Relaxed structures: Pa-3 CuS2(100) on I41/amd Mo2N(001)

1 cell of CuS2(100) on 2 of Mo2N(001), with [001] along [110]; the film is strained by +4.5% and +4.5% in the plane and −3.8% along its normal. The learned potential PET-MAD placed the film on the substrate, for up to three pairs of terminations. DFT then relaxed up to 6 Å on each side of the interface, with the rest of the substrate held and the rest of the film rigid, and the same atoms of each slab alone.

The interface (8 Cu, 24 Mo, 12 N and 16 S atoms), relaxed in r2SCAN+rVV10:
60
Lattice="4.2552 4.2552 0 -4.2552 4.2552 0 0 0 35.84" pbc="T T F"
N -0.026 2.052 6.98
N -0.026 6.308 6.98
Mo -2.152 2.256 7.275
Mo 2.103 2.256 7.275
Mo -0.014 4.224 7.322
Mo -0.014 8.479 7.322
Mo -2.151 4.263 9.031
Mo 2.104 4.263 9.031
Mo -0.029 2.08 9.149
Mo -0.03 6.335 9.149
N 2.089 2.107 9.271
N 2.089 6.362 9.271
Mo -0.034 4.277 11.076
Mo 4.221 4.277 11.076
N -2.178 4.256 11.157
N 2.077 4.256 11.157
Mo -2.111 2.131 11.342
Mo -2.111 6.386 11.342
Mo 0.02 2.121 12.979
Mo -0.024 6.383 12.995
N -0.012 4.248 13.185
Mo 2.105 4.216 13.242
N 4.241 4.249 13.174
Mo -2.122 4.272 13.248
N -0.027 2.123 15.041
Mo 2.114 2.124 15.059
N 0.001 6.369 15.079
Mo -2.126 2.146 15.246
Mo 0.009 4.249 15.312
Mo -0.02 8.487 15.269
Mo 2.164 4.249 17.038
Mo -0.049 2.017 17.121
N 2.105 2.139 17.073
Mo -2.205 4.268 17.072
Mo 0.016 6.411 17.194
N 2.123 6.385 17.347
S 0.02 8.489 18.553
S 0.551 2.67 19.396
S -0.43 5.708 19.454
Cu -2.333 4.529 19.933
Cu 1.539 4.731 20.012
S -1.242 2.496 20.46
S -3.322 4.672 22.023
S 1.82 3.831 22.079
Cu -0.361 2.546 22.643
Cu -0.354 6.891 22.706
S -1.638 4.756 23.186
S 1.746 5.538 23.216
S 0.466 2.624 24.832
S -0.377 7.728 24.836
Cu 1.774 4.74 25.462
Cu -2.51 4.78 25.462
S -1.243 2.626 25.934
S -0.379 6.02 25.94
S 1.823 4.019 27.785
S -3.233 4.829 27.786
Cu -0.423 2.88 28.039
Cu -0.12 6.835 28.041
S -1.469 4.862 28.824
S 1.857 5.785 28.82

The strained slab of Pa-3 CuS2(100) alone (8 Cu and 16 S atoms), relaxed in r2SCAN+rVV10:
24
Lattice="4.2552 4.2552 0 -4.2552 4.2552 0 0 0 23.04" pbc="T T F"
S 0.452 2.66 6.761
S -0.498 7.866 6.763
Cu 1.726 4.648 7.474
Cu -2.773 4.883 7.472
S -1.327 2.653 7.789
S -0.504 6.087 7.791
S 1.543 3.84 9.613
S -3.573 4.701 9.613
Cu -0.586 2.595 10.099
Cu -0.564 6.829 10.101
S -1.877 4.699 10.729
S 1.539 5.535 10.732
S 0.254 2.567 12.315
S -0.589 7.671 12.318
Cu -2.723 4.723 12.944
Cu 1.562 4.683 12.945
S -1.456 2.569 13.416
S -0.591 5.963 13.422
S 1.611 3.962 15.267
S -3.445 4.772 15.268
Cu -0.635 2.822 15.521
Cu -0.333 6.777 15.523
S -1.682 4.804 16.306
S 1.645 5.727 16.303
